Relaxed point defects in LiSi6N4 (P1)

Each is one defect in a periodic cell, named by the atoms that it adds and removes. Nearby atoms may have rearranged, and its site needn't be the most stable one. Unless it was free, the lattice is the bulk crystal's, which may come from another functional.

One N vacancy (Li16N63Si96), relaxed in r2SCAN:
175
Lattice="0.0671 -10.6379 -0.0067 9.7293 5.2571 -0.0033 10.927 6.5946 21.9013" pbc="T T T"
N 3.161 -7.273 0.254
N 0.735 -8.702 0.429
N 5.587 -3.43 0.447
N 5.552 1.899 0.44
N 0.701 -3.389 0.456
N 8.015 -1.96 0.474
N 3.137 -1.949 0.469
N 7.977 3.357 0.469
Si 1.436 -7.113 0.706
Si 6.295 -7.146 0.747
Si 8.723 -3.563 0.749
Si 3.841 -3.546 0.743
Si 3.808 1.789 0.706
Si 8.68 1.756 0.749
Si 1.392 -1.797 0.771
Si 6.266 -1.829 0.77
N 10.844 -1.282 2.247
N 3.41 1.249 2.236
Li 1.379 -9.786 2.284
N 5.897 -6.561 2.267
Li 3.78 -6.179 2.297
Li 1.356 -4.486 2.288
Li 6.232 -4.518 2.293
N 8.349 -4.17 2.259
N 3.462 -4.148 2.254
N 5.871 -1.241 2.289
Li 8.668 -0.898 2.301
Li 3.755 -0.847 2.302
Li 6.205 0.8 2.291
N 8.312 1.142 2.26
N 10.743 4.054 2.289
Li 8.631 4.427 2.305
Si 6.271 -7.142 3.814
Si 3.813 -3.575 3.802
Si 8.695 -3.601 3.806
Si 11.139 -1.857 3.812
Si 6.239 -1.825 3.83
Si 8.659 1.718 3.806
Si 3.78 1.761 3.8
Si 11.092 3.465 3.832
N 3.144 -7.298 4.11
N 5.549 -3.419 4.108
N 10.433 -3.443 4.101
N 3.106 -1.987 4.097
N 7.985 -2.012 4.09
N 5.517 1.9 4.104
N 10.396 1.875 4.11
N 7.95 3.309 4.09
N 3.073 0.637 4.935
N 5.551 -6.054 5.007
N 3.107 -4.677 4.958
N 7.989 -4.706 4.958
N 10.394 -0.763 4.983
N 5.516 -0.736 5.018
N 7.953 0.613 4.958
N 10.362 4.555 5.015
Si 3.834 -6.227 5.326
Si 6.283 -4.489 5.313
Si 3.796 -0.912 5.318
Si 8.678 -0.942 5.312
Si 6.247 0.831 5.315
Si 11.13 0.798 5.307
Si 8.642 4.376 5.32
Si 11.1 6.12 5.308
Si 8.033 -1.745 7.449
Si 12.871 3.542 7.448
Si 6.409 -3.569 7.473
Si 11.3 -3.603 7.465
Si 12.917 -1.775 7.454
Si 6.381 1.747 7.477
Si 11.257 1.712 7.471
Si 7.998 3.572 7.455
Si 7.299 -5.291 8.768
Si 4.752 -2.67 8.816
Si 9.641 -2.71 8.808
Si 7.275 0.029 8.777
Si 12.152 -0.002 8.773
Si 4.725 2.637 8.823
Si 9.605 2.608 8.82
Si 12.111 5.312 8.777
Si 10.835 -1.282 10.147
Si 5.989 -6.573 10.152
Si 5.953 -1.244 10.155
Si 10.805 4.027 10.165
Si 8.522 -4.063 10.324
Si 13.368 1.233 10.332
Si 8.491 1.26 10.345
Si 13.332 6.543 10.333
Si 7.185 -2.594 11.571
Si 12.064 -2.625 11.573
Si 7.149 2.727 11.593
Si 12.035 2.686 11.602
Si 9.745 -0.085 11.744
Si 14.611 -0.116 11.731
Si 9.691 5.229 11.742
Si 14.577 5.208 11.745
Si 10.913 -3.963 13.078
Si 13.285 -1.371 13.118
Si 8.41 -1.348 13.114
Si 10.896 1.341 13.122
Si 15.764 1.327 13.08
Si 13.264 3.943 13.136
Si 8.374 3.972 13.14
Si 15.712 6.663 13.102
Si 7.647 -4.886 14.432
Si 9.267 -3.069 14.438
Si 7.605 0.418 14.413
Si 9.224 2.237 14.449
Si 12.467 5.723 14.424
Si 12.532 0.38 14.466
Si 14.119 2.208 14.452
Si 14.067 7.572 14.47
Si 9.908 -2.251 16.56
Si 17.223 -0.54 16.591
Si 14.748 3.008 16.583
Si 9.854 3.063 16.571
Si 12.318 4.799 16.569
Si 17.195 4.764 16.562
Si 14.708 8.368 16.625
Si 12.376 -0.506 16.652
N 11.625 -2.071 16.888
N 9.171 -0.705 16.93
N 11.579 3.235 16.869
N 16.468 3.191 16.875
N 9.133 4.613 16.945
N 14.022 4.558 16.93
N 16.429 8.53 16.878
N 14.045 -0.756 17.195
N 9.215 -3.33 17.783
N 16.508 0.514 17.848
N 11.599 0.571 17.806
N 9.158 1.997 17.807
N 16.468 5.833 17.773
N 11.587 5.869 17.777
N 14.023 7.242 17.791
N 14.05 1.963 17.857
Si 12.347 -3.182 18.052
Si 9.856 0.411 18.073
Si 17.21 2.123 18.065
Si 12.291 2.166 18.075
Si 9.855 5.718 18.083
Si 14.733 5.658 18.073
Si 17.144 7.433 18.057
Si 14.796 0.423 18.247
N 12.015 -2.583 19.594
Li 11.764 -0.596 19.606
Li 17.296 -0.6 19.603
N 16.854 2.721 19.598
N 11.922 2.755 19.603
Li 19.511 2.989 19.588
Li 9.857 3.115 19.597
Li 14.731 3.114 19.597
Li 17.144 4.746 19.604
Li 12.257 4.782 19.609
N 14.383 5.111 19.621
N 19.304 5.064 19.623
N 16.748 8.021 19.596
Li 14.646 8.151 19.583
N 19.241 10.411 19.626
Si 14.811 0.447 20.996
Si 12.369 -3.186 21.125
Si 17.228 2.117 21.119
Si 12.316 2.158 21.118
Si 14.753 5.695 21.143
Si 19.609 5.701 21.149
Si 17.169 7.427 21.121
Si 19.603 11.008 21.147
N 16.539 0.507 21.373
N 11.635 0.559 21.41
N 14.076 2.01 21.366
N 18.967 1.973 21.412
N 16.502 5.826 21.429
N 11.618 5.863 21.44
N 14.05 7.293 21.407
N 18.916 7.301 21.399
